Relaxed structures from a DFT study of interstitial H near the interface of amorphous HfO2 on amorphous SiO2

They can include metastable forms and reference structures, such as a clean host or a free molecule. Learned potentials proposed many of the starting structures, and made any amorphous part.

A periodic cell (HHf40O150Si35, charge -1), relaxed in HSE06:
226
Lattice="11 0 0 0 11 0 0 0 24.3671" pbc="T T T"
O 7.017 3.731 0.027
Hf 3.292 10.801 0.123
Si 7.934 2.397 0.179
Hf 8.072 7.37 0.167
O 1.161 3.396 0.619
O 6.948 1.302 0.913
Hf 4.353 7.648 0.873
O 0.959 8.469 0.969
O 9.233 2.8 1.101
Hf 10.508 4.548 1.19
O 6.283 8.035 1.202
O 1.73 0.175 1.379
O 9.04 8.771 1.4
Hf 10.832 10.453 1.43
Hf 7.223 10.101 1.46
O 8.66 5.904 1.594
O 3.556 9.307 1.818
O 8.969 0.186 1.901
O 4.009 0.95 1.859
Hf 2.251 2.122 2.026
O 0.604 5.855 2.266
O 3.419 6.726 2.412
O 4.134 3.43 2.556
Hf 5.613 1.986 2.701
O 0.1 1.341 2.823
O 5.821 10.831 2.92
O 7.342 3.048 2.976
Hf 1.517 7.698 3.015
Hf 9.192 1.881 3.084
O 0.089 9.254 3.106
O 9.776 4.114 3.233
Hf 7.871 4.991 3.272
O 7.491 9.16 3.287
O 1.433 3.431 3.394
Hf 9.282 8.314 3.399
Hf 3.672 10.473 3.421
Hf 3.985 5.159 3.662
O 5.965 5.556 3.663
O 2.535 1.062 3.903
O 8.149 0.589 4.332
Hf 0.393 5.008 4.29
O 10.873 7.116 4.329
O 2.694 8.762 4.347
O 8.307 6.707 4.398
O 5.361 1.704 4.647
O 2.181 5.967 4.563
Hf 6.609 10.129 4.822
Hf 1.103 1.983 4.964
O 9.97 2.305 5.143
O 4.614 10.181 5.16
O 3.875 3.914 5.322
O 9.233 9.111 5.316
O 6.094 8.203 5.437
O 7.629 4.449 5.464
O 4.448 6.318 5.562
O 0.257 0.173 5.671
Hf 6.516 6.268 5.711
O 1.248 3.875 5.809
Hf 9.17 0.339 6.045
O 10.171 5.303 5.988
Hf 4.043 8.386 6.059
Hf 9.793 7.3 6.158
Hf 4.426 2.221 6.317
Hf 9.092 3.619 6.549
O 2.405 1.652 6.599
Hf 2.72 5.159 6.552
O 7.264 10.671 6.668
O 8.356 1.842 7.131
O 8.045 6.812 7.076
O 0.412 8.039 7.114
Hf 0.783 10.078 7.203
O 2.732 9.707 7.314
O 3.106 7.027 7.419
O 4.86 0.566 7.513
O 5.891 2.883 7.59
O 5.029 8.739 7.848
O 9.778 10.335 7.752
O 3.399 3.694 7.933
O -0.001 3.044 8.016
O 1.224 5.513 8.029
O 5.815 5.775 8.056
Hf 6.747 0.977 8.199
Hf 1.819 2.241 8.478
O 8.807 4.26 8.457
O 0.878 0.449 8.675
Hf 1.641 7.418 8.765
Hf 7.781 6.026 8.938
Hf 3.997 10.33 8.9
Hf 5.096 4.004 9.217
Hf 10.814 4.628 9.238
O 9.76 6.474 9.323
Hf 4.884 7.374 9.294
O 3.31 1.264 9.496
O 8.41 1.108 9.626
O 3.166 8.482 9.64
O 0.396 8.935 9.581
O 6.072 10.43 9.558
Hf 10.084 10.793 9.718
O 6.91 7.588 9.796
O 3.804 5.78 9.914
O 5.949 2.195 10.041
O 6.871 4.607 10.164
O 1.382 3.546 10.279
O 1.075 6.284 10.497
Hf 7.966 2.89 10.56
O 9.045 9.257 10.644
O 9.829 3.678 10.884
Hf 10.407 7.675 10.913
O 3.982 3.628 10.993
Hf 7.034 9.348 10.962
O 10.813 0.908 11.126
O 5.112 8.329 11.279
O 3.885 10.576 11.257
Hf 4.2 1.655 11.367
Hf 2.596 5.067 11.422
Hf 0.278 2.611 11.884
O 9.012 6.637 11.976
O 7.323 10.874 12.144
Si 4.181 9.303 12.197
O 2.374 1.882 12.337
O 7.843 2.415 12.423
O 0.369 7.949 12.588
O 5.429 1.548 12.897
Si 6.992 1.17 13.033
O 1.006 4.354 12.969
O 3.491 5.886 12.994
O 7.272 8.21 12.984
O 2.944 8.698 13.04
Si 8.423 7.093 13.379
O 5.218 9.739 13.402
Si 1.855 1.433 13.837
O 0.33 1.913 13.771
O 1.981 10.864 14.014
Si 0.077 7.649 14.132
Si 6.169 8.671 14.139
O 9.637 4.184 14.312
O 7.748 5.931 14.269
O 9.481 7.872 14.335
Si 0.237 4.586 14.42
Si 4.325 6.046 14.356
O 5.355 7.315 14.395
Si 2.332 9.364 14.398
O 7.465 0.894 14.558
O 5.09 4.633 14.61
O 0.417 6.169 14.64
O 2.803 2.167 14.897
O 1.008 8.656 14.97
Si 8.432 4.807 15.221
O 7.053 9.375 15.295
O 3.414 9.341 15.598
O 3.469 6.304 15.726
Si 7.66 10.846 15.748
O 0.72 3.902 15.802
O 7.232 3.867 15.808
Si 5.609 3.945 15.987
O 4.944 2.492 16.283
O 9.187 10.905 16.317
Si 3.397 2.028 16.389
O 9.2 5.461 16.485
O 3.111 0.547 16.933
O 0.287 1.461 16.856
O 6.771 0.278 17.015
Si 0.885 2.971 17.107
Si 3.353 9.974 17.083
O 5.046 4.853 17.224
Si 4.19 6.239 17.183
O 2.487 2.947 17.365
O 5.314 7.377 17.423
Si 10.01 0.674 17.498
O 4.739 9.857 17.828
O 2.327 9.117 17.991
Si 8.958 5.753 18.05
O 7.608 6.557 18.188
Si 6.177 10.386 18.201
O 9.148 1.836 18.259
O 3.078 6.534 18.317
O 0.154 3.503 18.456
O 7.034 9.049 18.515
Si 6.442 7.543 18.571
O 10.169 6.609 18.662
O 10.423 10.63 18.667
O 8.727 4.368 18.833
Si 9.701 3.122 19.09
Si 2.598 7.915 19.057
O 6.076 0.288 19.503
O 1.265 7.589 19.845
O 5.91 7.146 20.046
Si 10.715 7.268 20.029
O 3.678 8.417 20.158
Si 10.016 10.277 20.21
O 9.979 8.667 20.362
O 8.517 10.801 20.51
Si 7.095 0.522 20.711
O 9.717 2.868 20.696
O 7.255 2.107 20.813
Si 4.726 7.584 21.067
O 10.562 6.189 21.223
O 0.055 10.99 21.217
Si 8.404 2.861 21.655
O 3.925 6.322 21.666
O 7.841 4.332 21.963
O 6.364 10.967 22.023
O 5.412 8.501 22.224
Si 0.695 0.47 22.641
O 0.914 2.113 22.631
O 5.24 4.292 22.575
O 2.626 4.194 22.798
Si 3.916 5.196 22.849
Si 10.641 6.275 22.839
H 0.745 8.983 22.822
O 2.192 10.887 22.851
Si 6.152 9.72 22.989
O 8.534 2.047 23.067
Si 6.722 4.671 23.089
O 1.161 6.659 23.335
O 9.618 7.399 23.332
O 6.872 6.202 23.481
Si 1.933 2.949 23.564
O 10.275 4.925 23.645
Si 1.463 8.189 23.801
O 7.527 9.332 23.752
O 10.753 0.016 23.874
O 3.059 8.554 23.852
O 3.022 1.986 24.296
O 4.07 5.944 24.255
O 5.263 10.224 24.256

A periodic cell (HHf40O150Si35, charge -1), relaxed in HSE06:
226
Lattice="11 0 0 0 11 0 0 0 24.3671" pbc="T T T"
O 6.997 3.703 0.066
Hf 8.031 7.349 0.149
Hf 3.164 10.8 0.054
Si 7.937 2.379 0.181
O 1.155 3.372 0.613
O 6.972 1.259 0.914
H 1.831 7.165 0.904
Hf 4.338 7.684 0.908
O 9.244 2.796 1.085
Hf 10.782 10.425 1.138
Hf 10.515 4.564 1.165
O 6.255 8.04 1.248
O 1.631 0.225 1.308
O 9.006 8.735 1.356
O 8.679 5.858 1.541
Hf 7.258 10.067 1.484
O 3.978 0.877 1.843
O 9.021 0.161 1.91
O 3.285 9.181 1.926
Hf 2.24 2.105 2.023
O 0.611 5.825 2.283
O 4.217 3.384 2.519
O 3.586 6.674 2.505
Hf 5.643 1.932 2.663
O 0.277 9.014 2.705
O 0.18 1.508 2.92
O 5.817 10.751 2.898
O 7.366 3.015 2.975
Hf 9.241 1.877 3.079
Hf 1.745 7.624 3.142
O 9.819 4.097 3.236
Hf 7.915 4.964 3.264
Hf 9.415 8.29 3.349
O 7.602 9.154 3.305
O 1.606 3.491 3.413
Hf 3.69 10.454 3.44
Hf 4.048 5.061 3.684
O 6.019 5.509 3.697
O 2.556 1.018 3.904
O 8.182 0.588 4.328
Hf 0.43 5.012 4.282
O 8.408 6.696 4.34
O 10.986 7.136 4.37
O 2.712 8.758 4.497
O 5.375 1.652 4.613
O 2.246 5.96 4.569
Hf 6.659 10.105 4.813
Hf 1.129 1.999 4.939
O 9.999 2.302 5.171
O 9.389 9.117 5.243
O 4.664 10.152 5.163
O 3.921 3.879 5.353
O 6.16 8.183 5.439
O 7.69 4.446 5.461
O 0.301 0.172 5.636
O 4.503 6.292 5.598
Hf 6.563 6.243 5.712
O 1.283 3.878 5.812
Hf 9.214 0.349 6.036
O 10.214 5.306 5.984
Hf 9.852 7.305 6.146
Hf 4.117 8.364 6.105
Hf 4.463 2.166 6.306
O 2.442 1.634 6.592
Hf 9.145 3.616 6.561
Hf 2.763 5.144 6.575
O 7.319 10.648 6.655
O 8.386 1.838 7.133
O 8.096 6.809 7.064
O 0.459 8.04 7.127
Hf 0.838 10.079 7.163
O 2.779 9.69 7.347
O 3.156 7.011 7.446
O 4.904 0.532 7.517
O 5.916 2.857 7.576
O 9.831 10.319 7.725
O 3.425 3.681 7.946
O 5.085 8.727 7.879
O 0.031 3.045 8.012
O 1.26 5.513 8.034
O 5.862 5.762 8.055
Hf 6.788 0.96 8.199
Hf 1.85 2.231 8.466
O 8.844 4.255 8.465
O 0.912 0.439 8.645
Hf 1.676 7.421 8.772
Hf 7.817 6.023 8.932
Hf 4.034 10.316 8.923
Hf 5.135 3.985 9.211
Hf 10.848 4.626 9.243
O 9.797 6.47 9.323
Hf 4.919 7.354 9.318
O 3.339 1.251 9.489
O 8.447 1.093 9.622
O 0.43 8.932 9.6
O 6.113 10.424 9.572
O 3.205 8.466 9.66
Hf 10.13 10.774 9.697
O 6.946 7.573 9.812
O 3.842 5.76 9.916
O 5.985 2.182 10.029
O 6.906 4.595 10.158
O 1.411 3.536 10.277
O 1.106 6.278 10.501
Hf 7.997 2.877 10.554
O 9.075 9.255 10.638
O 9.857 3.671 10.884
Hf 10.432 7.671 10.915
O 4.013 3.614 10.987
Hf 7.07 9.341 10.972
O 10.858 0.9 11.097
O 5.144 8.32 11.289
O 3.906 10.563 11.252
Hf 4.212 1.647 11.363
Hf 2.622 5.053 11.414
Hf 0.3 2.6 11.876
O 9.021 6.644 11.968
Si 4.199 9.292 12.197
O 7.347 10.864 12.162
O 2.394 1.87 12.336
O 7.863 2.406 12.418
O 0.378 7.947 12.595
O 5.442 1.547 12.885
Si 7.003 1.169 13.031
O 1.028 4.34 12.966
O 3.513 5.888 12.974
O 7.287 8.214 12.999
O 2.957 8.688 13.033
Si 8.431 7.085 13.375
O 5.225 9.738 13.406
Si 1.864 1.421 13.834
O 0.338 1.898 13.76
O 1.988 10.851 14.006
Si 0.085 7.638 14.137
Si 6.176 8.673 14.147
O 7.747 5.907 14.235
O 9.646 4.165 14.283
Si 4.335 6.043 14.343
O 9.487 7.851 14.344
Si 0.245 4.573 14.41
O 5.368 7.311 14.399
Si 2.341 9.353 14.391
O 7.432 0.913 14.57
O 5.091 4.625 14.595
O 0.426 6.155 14.63
O 2.802 2.163 14.897
O 1.02 8.643 14.972
Si 8.431 4.781 15.183
O 7.043 9.389 15.309
O 3.424 9.34 15.59
O 3.458 6.295 15.7
O 7.229 3.849 15.784
O 0.717 3.899 15.8
Si 7.638 10.866 15.758
Si 5.607 3.94 15.974
O 4.936 2.492 16.285
O 9.172 10.944 16.295
Si 3.389 2.026 16.391
O 9.2 5.44 16.441
O 3.093 0.544 16.928
O 0.277 1.475 16.865
O 6.769 0.294 17.043
Si 0.881 2.982 17.113
Si 3.345 9.971 17.075
O 5.049 4.862 17.203
Si 4.169 6.234 17.161
O 2.483 2.949 17.368
O 5.264 7.398 17.405
Si 9.978 0.711 17.485
O 4.726 9.869 17.826
Si 8.933 5.786 17.987
O 2.316 9.104 17.969
O 7.556 6.551 18.086
O 9.127 1.887 18.24
Si 6.162 10.39 18.214
O 3.049 6.51 18.291
O 0.151 3.523 18.462
O 10.116 6.714 18.547
Si 6.418 7.547 18.528
O 7.023 9.049 18.495
O 10.347 10.648 18.645
O 8.736 4.429 18.825
Si 2.572 7.893 19.029
Si 9.685 3.165 19.081
O 6.027 0.259 19.537
O 1.227 7.569 19.797
Si 10.664 7.298 19.946
O 5.91 7.146 20.01
O 3.654 8.391 20.131
Si 9.957 10.309 20.191
O 9.972 8.701 20.349
O 8.454 10.8 20.529
Si 7.037 0.529 20.744
O 9.659 2.902 20.687
O 7.198 2.121 20.805
Si 4.729 7.587 21.032
O 10.421 6.169 21.081
O 10.992 0.074 21.156
Si 8.345 2.882 21.643
O 3.963 6.311 21.644
O 7.791 4.35 21.997
O 6.312 0.009 22.079
O 5.407 8.521 22.175
O 0.978 2.227 22.494
Si 0.62 0.613 22.558
O 5.191 4.261 22.643
Si 10.582 6.353 22.684
O 2.596 4.277 22.84
O 2.053 10.897 22.804
Si 3.908 5.232 22.857
O 1.105 6.933 22.885
O 8.483 2.065 23.046
Si 6.083 9.731 23.01
Si 6.675 4.648 23.14
O 9.447 7.353 23.187
Si 1.936 2.983 23.545
O 6.768 6.176 23.549
O 10.451 5.046 23.63
O 10.601 0.407 23.783
O 3.066 8.628 23.817
O 7.458 9.337 23.775
Si 1.599 7.962 24.011
O 4.016 6.03 24.243
O 3.014 1.981 24.251
O 0.475 8.998 24.334
O 5.146 10.162 24.271

A periodic cell (HHf80O300Si70, charge +1), relaxed in HSE06:
451
Lattice="11 11 0 -11 11 0 0 0 24.3671" pbc="T T T"
O 7.052 14.728 0.041
O -3.996 14.731 0.054
Hf -2.962 18.362 0.143
Hf -2.981 7.357 0.175
O 0.484 8.806 0.215
Hf -7.671 10.774 0.213
Hf 3.347 10.823 0.216
Si -3.059 13.406 0.165
Si 7.976 13.391 0.179
O 1.194 3.26 0.559
O 1.193 14.268 0.562
O 0.81 19.753 0.582
Hf -6.665 7.623 0.9
Hf 4.325 7.632 0.901
O -4.041 12.298 0.896
O 6.995 12.295 0.923
O -1.712 2.821 1.073
Hf -0.394 4.609 1.149
O -1.742 13.836 1.054
Hf -0.435 15.628 1.134
O -4.73 7.985 1.209
O 6.235 8.009 1.218
O 1.659 11.196 1.218
O -9.336 11.259 1.269
O -1.971 8.785 1.373
Hf -0.254 10.562 1.403
O -1.984 19.728 1.4
Hf -0.176 21.427 1.393
O -2.272 5.879 1.52
Hf -3.772 10.105 1.459
Hf 7.254 10.094 1.48
O -2.279 16.85 1.505
O -7.513 9.309 1.859
O 3.454 9.285 1.898
O -7.011 11.912 1.862
O 3.966 11.916 1.877
O -2.081 11.212 1.961
O 8.988 11.158 1.961
Hf -8.777 13.099 2.062
Hf 2.17 13.069 2.067
O 0.67 5.863 2.265
O 0.657 16.837 2.285
O 3.463 6.714 2.474
O -6.845 14.401 2.524
O 4.146 14.406 2.543
O 3.444 17.72 2.458
O 0.093 12.314 2.725
Hf -5.363 12.974 2.686
Hf 5.637 12.985 2.707
O 0.249 9.075 2.811
O 0.142 1.363 2.864
O -5.163 10.807 2.917
O 5.833 10.819 2.927
O -3.638 14.032 2.97
O 7.367 14.033 2.985
O 0.189 20.128 2.995
Hf -1.769 1.883 3.094
Hf -1.796 12.929 3.109
O -1.173 4.127 3.208
O -1.197 15.118 3.218
Hf -3.097 15.991 3.232
Hf 1.62 18.625 3.215
Hf -3.082 4.98 3.254
Hf 1.681 7.625 3.268
O 7.528 9.142 3.295
O -3.446 9.151 3.28
O 1.487 3.438 3.402
Hf -1.646 8.29 3.377
O 1.435 14.37 3.426
Hf -1.674 19.289 3.407
Hf -7.278 10.469 3.493
Hf 3.731 10.471 3.508
Hf 4.033 5.097 3.688
O -4.995 5.539 3.65
Hf 4.04 16.121 3.683
O -5.008 16.518 3.655
O -8.471 12.014 3.905
O 2.473 11.975 3.896
Hf 0.404 4.985 4.313
O -2.617 6.7 4.336
Hf 0.395 15.969 4.32
O -2.645 17.678 4.344
O -0.051 7.126 4.382
O -8.245 8.765 4.438
O -2.815 11.617 4.36
O 8.183 11.596 4.359
O -0.077 18.094 4.386
O 2.753 8.782 4.489
O 2.212 5.975 4.585
O -5.666 12.695 4.616
O 5.31 12.698 4.626
O 2.203 16.965 4.565
Hf -4.32 10.109 4.832
Hf 6.682 10.1 4.851
Hf 1.128 1.974 5.001
O -0.989 2.324 5.149
Hf 1.155 12.976 5.062
O -0.963 13.321 5.14
O -6.309 10.176 5.199
O 4.696 10.173 5.215
O 3.896 3.898 5.326
O -1.667 9.116 5.257
O 3.902 14.908 5.325
O -1.719 20.09 5.304
O -3.316 4.457 5.435
O -4.837 8.186 5.447
O -3.331 15.433 5.441
O 6.161 8.176 5.47
O 4.489 6.301 5.584
O 4.491 17.311 5.571
Hf -4.442 6.247 5.726
O -10.707 11.168 5.695
O 0.307 11.166 5.714
Hf -4.444 17.229 5.731
O 1.288 3.884 5.808
O 1.3 14.89 5.824
O -0.798 5.313 5.997
O -0.803 16.293 6.006
Hf -6.874 8.386 6.128
Hf -1.782 11.336 6.069
Hf 9.209 11.346 6.075
Hf -1.154 7.311 6.186
Hf 4.137 8.379 6.151
Hf -1.157 18.297 6.204
Hf -6.538 13.209 6.342
Hf 4.473 13.233 6.365
Hf -1.873 3.622 6.576
Hf 2.767 5.157 6.594
O -8.563 12.655 6.611
O 2.455 12.661 6.635
Hf -1.89 14.62 6.577
Hf 2.771 16.165 6.587
O -3.683 10.656 6.674
O 7.31 10.665 6.691
O -2.916 6.82 7.063
O 0.469 8.036 7.121
O -2.597 12.834 7.138
O 8.393 12.846 7.142
O -2.921 17.793 7.071
O 0.47 19.045 7.118
Hf 0.829 21.084 7.244
O -8.219 9.718 7.34
Hf 0.828 10.072 7.271
O 2.781 9.718 7.36
O 3.163 18.029 7.443
O 3.172 7.021 7.462
O -6.096 11.565 7.524
O 4.898 11.58 7.54
O -5.066 13.885 7.586
O 5.945 13.902 7.598
O -1.194 10.325 7.767
O 9.812 10.328 7.763
O 3.442 3.692 7.933
O -5.911 8.751 7.884
O 5.09 8.757 7.901
O 3.449 14.696 7.939
O 0.019 3.065 7.993
O 1.269 5.516 8.028
O 0.034 14.058 8.004
O 1.274 16.513 8.024
O -5.138 5.788 8.052
O -5.136 16.776 8.06
Hf -4.216 11.981 8.219
Hf 6.783 11.985 8.23
Hf 1.841 2.254 8.505
O -2.171 4.281 8.46
Hf 1.848 13.258 8.534
O -2.17 15.267 8.468
O -10.104 11.475 8.694
O 0.893 11.482 8.705
Hf 1.685 7.417 8.796
Hf 1.682 18.42 8.782
Hf -3.185 6.052 8.949
Hf -6.96 10.344 8.938
Hf 4.042 10.341 8.953
Hf -3.185 17.044 8.963
Hf -0.161 4.643 9.236
Hf -5.866 15.008 9.238
Hf 5.136 15.016 9.249
Hf -0.156 15.638 9.237
O -1.179 17.503 9.246
O -1.192 6.502 9.282
Hf -6.082 7.377 9.329
Hf 4.912 7.369 9.336
O -7.656 12.279 9.495
O 3.342 12.274 9.516
O 0.439 8.953 9.565
O -4.887 10.452 9.578
O 6.107 10.458 9.586
O -2.558 12.133 9.638
O 8.443 12.13 9.64
O 0.437 19.945 9.577
O -7.799 8.487 9.652
O 3.199 8.486 9.664
Hf -0.904 10.83 9.743
Hf 10.102 10.814 9.737
O -4.055 7.609 9.806
O 6.94 7.609 9.796
O 3.833 5.777 9.928
O 3.837 16.781 9.928
O -5.016 13.21 10.042
O 5.979 13.217 10.05
O -4.1 4.636 10.177
O -4.103 15.626 10.18
O 1.4 3.547 10.263
O 1.403 14.545 10.289
O 1.099 6.287 10.5
O 1.097 17.27 10.479
Hf -3.013 13.909 10.59
Hf 7.982 13.909 10.585
O -1.925 9.287 10.652
O 9.078 9.275 10.654
O -1.153 3.704 10.876
Hf -0.574 7.697 10.902
O -1.146 14.706 10.888
Hf -0.58 18.675 10.886
Hf -3.937 9.361 10.994
Hf 7.065 9.355 10.987
O -6.995 14.636 11.003
O 3.999 14.639 11.011
O -0.163 0.917 11.143
O -7.087 10.587 11.245
O -0.173 11.932 11.154
O -5.866 8.339 11.28
O 5.13 8.338 11.28
O 3.9 10.582 11.269
Hf -6.796 12.667 11.391
Hf 4.193 12.668 11.405
Hf 2.617 16.083 11.444
Hf 2.617 5.069 11.454
O -2.046 17.625 11.833
Hf 0.284 2.633 11.882
O -2.004 6.669 11.916
Hf 0.286 13.637 11.92
Si -6.818 9.306 12.191
Si 4.19 9.302 12.208
O -3.653 10.886 12.175
O 7.35 10.886 12.157
O -8.622 12.898 12.337
O 2.376 12.896 12.368
O -3.131 13.426 12.447
O 7.857 13.43 12.44
O 0.367 7.946 12.583
O 0.365 18.8 12.576
O 1.045 4.37 12.948
O 7.267 8.189 12.945
O -5.554 12.565 12.899
O 5.442 12.557 12.902
O 3.499 5.892 13.022
O -3.736 8.215 12.986
O -8.097 8.714 12.973
O 2.948 8.696 13.039
Si 7.004 12.18 13.044
O 1.008 15.365 13.015
O 3.504 16.927 12.992
Si -3.993 12.186 13.058
Si -2.587 7.081 13.338
Si -2.62 18.009 13.268
O -5.793 9.735 13.404
O 5.232 9.728 13.407
O 0.326 1.966 13.77
Si -9.165 12.437 13.83
O 0.329 12.933 13.801
O -9.114 10.859 13.935
Si 1.844 12.421 13.863
O 1.939 10.845 13.985
Si 0.069 7.635 14.127
Si 6.187 8.649 14.126
O -3.315 16.801 14.072
Si 0.045 18.571 14.129
O -1.339 4.177 14.242
O -3.262 5.887 14.18
Si -4.829 8.686 14.154
O -1.531 7.832 14.315
Si -8.752 9.365 14.322
O -1.563 18.733 14.262
Si 0.256 4.58 14.4
Si 4.34 6.033 14.386
O -5.635 7.33 14.44
O 5.388 7.29 14.389
Si 2.31 9.357 14.391
O -1.353 15.181 14.401
Si 4.331 17.063 14.366
Si 0.25 15.566 14.489
O 0.433 6.16 14.626
O -3.559 11.921 14.593
O 7.446 11.905 14.57
O -5.952 15.591 14.637
O 5.087 15.641 14.582
O 0.437 17.144 14.736
O -8.201 13.119 14.903
O 2.809 13.103 14.938
O 0.924 19.666 14.905
O 0.992 8.644 14.968
Si -2.569 4.773 15.136
Si -2.646 15.808 15.174
O -3.932 9.401 15.294
O 7.077 9.356 15.27
O -7.663 9.345 15.502
O 3.385 9.352 15.595
O -3.761 3.837 15.736
Si 7.63 10.836 15.739
Si -3.273 10.851 15.745
O 3.451 17.286 15.725
O 0.725 3.907 15.79
O 3.535 6.331 15.779
O -3.798 14.821 15.777
O 0.735 14.877 15.868
Si 5.624 14.94 15.945
Si -5.417 14.88 15.998
O -1.704 10.909 16.187
O 4.987 13.482 16.244
O 9.155 10.902 16.298
O -6.071 13.42 16.296
O -1.822 5.42 16.413
Si -7.628 12.984 16.405
Si 3.457 13.002 16.409
O -2.074 16.673 16.414
O 0.256 1.471 16.824
O 0.391 12.408 16.871
Si -7.63 9.949 16.991
O 6.707 11.241 16.993
O -7.962 11.514 16.953
O 3.254 11.532 17.011
Si 0.871 2.971 17.092
Si 3.37 9.943 17.093
O -4.004 11.257 17.119
Si 4.302 6.222 17.211
Si 0.957 13.928 17.151
O 5.062 15.839 17.191
Si 4.141 17.182 17.192
O -5.967 15.768 17.255
O 2.468 2.928 17.365
O 5.559 7.228 17.389
Si -0.936 11.642 17.424
O 2.559 13.928 17.389
O -5.814 7.372 17.516
O -6.145 9.888 17.508
Si 9.979 11.687 17.456
O 4.756 9.66 17.815
Si -2.13 5.725 17.958
O -8.562 9.061 17.954
O 2.307 9.15 18.017
Si -2.032 16.766 18.015
O -3.507 6.491 18.053
Si 6.148 10.331 18.179
Si -4.8 10.352 18.167
O -1.791 12.79 18.207
O 9.107 12.841 18.217
O 3.009 17.423 18.327
O 0.125 3.503 18.438
O 3.241 6.62 18.363
O -0.961 6.65 18.543
O 7.089 9.058 18.511
O 0.234 14.413 18.523
O -0.687 17.516 18.49
Si -4.61 7.484 18.583
Si 6.52 7.547 18.646
O -4.022 8.989 18.572
O -0.619 10.555 18.591
O 10.386 10.64 18.624
O -3.239 17.582 18.63
O -2.211 15.304 18.651
O -2.309 4.368 18.803
Si -1.336 3.12 19.049
Si -1.27 14.08 19.043
Si 2.621 18.856 19.022
Si 2.57 7.931 19.062
O -5.086 11.222 19.48
O 5.971 11.246 19.475
O 1.179 7.491 19.677
O 1.251 18.659 19.791
Si -0.377 7.262 19.898
Si -0.283 18.238 19.874
O -5.047 7.052 20.087
O 5.801 7.283 20.068
O -7.281 8.342 20.125
Si 9.895 10.204 20.107
Si -1.132 10.254 20.098
O -1.115 19.595 20.183
O 3.495 8.45 20.306
O -1.074 8.66 20.321
O 8.411 10.743 20.441
O -2.633 10.765 20.368
O -1.335 2.834 20.657
Si -4.035 11.504 20.653
Si 7.002 11.476 20.675
O -1.381 13.875 20.658
O -3.85 13.089 20.771
O 7.186 13.058 20.817
O -0.613 6.209 21.122
Si -6.247 7.528 21.066
Si 4.626 7.607 21.11
O -0.497 17.187 21.095
O -0.185 11.021 21.169
O -0.109 21.873 21.2
Si -2.643 2.818 21.618
Si -2.704 13.864 21.599
O 3.886 6.28 21.659
O 3.931 17.286 21.685
O -3.17 4.299 21.956
O 6.29 10.91 22.001
O -4.684 10.956 22.016
O -3.253 15.334 21.961
O -5.593 8.48 22.223
O 5.294 8.479 22.329
O 1.101 7.474 22.543
O 1.015 12.951 22.548
O 0.992 1.871 22.584
Si -10.572 11.334 22.64
Si 0.401 11.441 22.6
O 5.23 15.254 22.633
O 1.024 18.524 22.649
Si -0.287 6.555 22.66
O -5.838 15.259 22.666
Si -0.338 17.593 22.656
O 2.567 4.128 22.779
O 1.695 10.345 22.823
O 2.618 15.154 22.803
Si 3.838 5.171 22.852
Si 3.908 16.166 22.862
Si -4.862 9.707 22.985
Si 6.114 9.701 23.016
O -9.266 10.294 22.96
O 8.535 13.043 23.048
O -2.521 13.076 23.022
Si -4.274 4.637 23.092
Si -4.344 15.659 23.123
O -1.586 18.449 23.142
O -1.374 7.525 23.346
Si 1.577 8.765 23.348
Si 1.963 2.806 23.501
O -4.114 6.179 23.456
Si 1.977 13.848 23.508
O -4.233 17.185 23.542
Si 1.586 19.699 23.563
O -0.197 5.301 23.674
O -0.233 16.345 23.693
O -3.489 9.315 23.751
O 7.49 9.323 23.772
O -7.817 8.628 23.854
O 3.066 8.709 23.925
O 10.463 11.053 23.871
O -0.531 11.196 23.867
O -7.904 12.808 24.093
O 3.093 12.819 24.088
O 3.881 5.995 24.234
H -0.358 8.356 24.267
O -5.712 10.226 24.288
O 5.277 10.249 24.312
O 4.007 16.946 24.264
